Relaxed point defects in AgGa3As2Te2 (P-4m2)

Each is one defect in a periodic cell, named by the atoms that it adds and removes. Nearby atoms may have rearranged, and its site needn't be the most stable one. Unless it was free, the lattice is the bulk crystal's, which may come from another functional.

One Ga vacancy (Ag8As16Ga23Te16), relaxed in r2SCAN+rVV10:
63
Lattice="8.2278 8.2278 0 0 16.4555 0 16.4555 16.4555 12.3547" pbc="T T T"
Ag 0.447 4.201 0.046
Ag 3.667 4.201 0.046
Ag 0.447 16.369 0.046
Ag 3.667 16.369 0.046
Ag 4.187 8.221 0.051
Ag 4.187 12.348 0.051
Ag 8.154 16.449 0.051
Ag 8.154 20.576 0.051
Te 6.337 8.233 1.749
Te 6.337 12.336 1.749
Te 6.005 16.461 1.749
Te 6.005 20.564 1.749
Te 10.285 16.439 1.783
Te 10.285 20.586 1.783
Te 10.285 12.074 2.174
Te 10.285 24.951 2.174
Ga 6.171 6.171 3.399
Ga 6.171 14.399 3.399
Ga 10.285 14.352 3.406
Ga 10.285 18.512 3.406
Ga 10.285 22.673 3.406
Ga 6.285 10.285 3.464
Ga 6.057 18.512 3.464
As 8.391 10.285 4.67
As 8.202 18.512 4.738
As 12.367 18.512 4.738
As 12.178 26.74 4.67
As 8.221 14.399 4.793
As 12.349 14.399 4.793
As 8.221 22.626 4.793
As 12.349 22.626 4.793
Ga 8.21 8.312 6.115
Ga 8.21 12.257 6.115
Ga 12.36 24.768 6.115
Ga 12.36 28.712 6.115
Ga 8.208 16.467 6.151
Ga 12.361 16.467 6.151
Ga 8.208 20.558 6.151
Ga 12.361 20.558 6.151
As 10.285 12.339 7.514
As 10.285 16.469 7.52
As 10.285 20.556 7.52
As 10.285 24.686 7.514
As 14.405 16.463 7.556
As 14.405 20.562 7.556
As 14.392 24.691 7.556
As 14.392 28.79 7.556
Ga 14.399 14.399 8.909
Ga 14.424 18.512 8.945
Ga 18.512 18.512 8.907
Ga 14.399 22.626 8.909
Ga 18.512 22.624 8.875
Ga 14.373 26.74 8.945
Ga 18.512 26.74 8.912
Ga 18.512 30.857 8.875
Te 16.469 22.632 10.538
Te 20.556 22.632 10.538
Te 16.469 30.848 10.538
Te 20.556 30.848 10.538
Te 16.485 18.512 10.595
Te 16.455 26.74 10.557
Te 20.57 26.74 10.557
Te 20.539 34.968 10.595
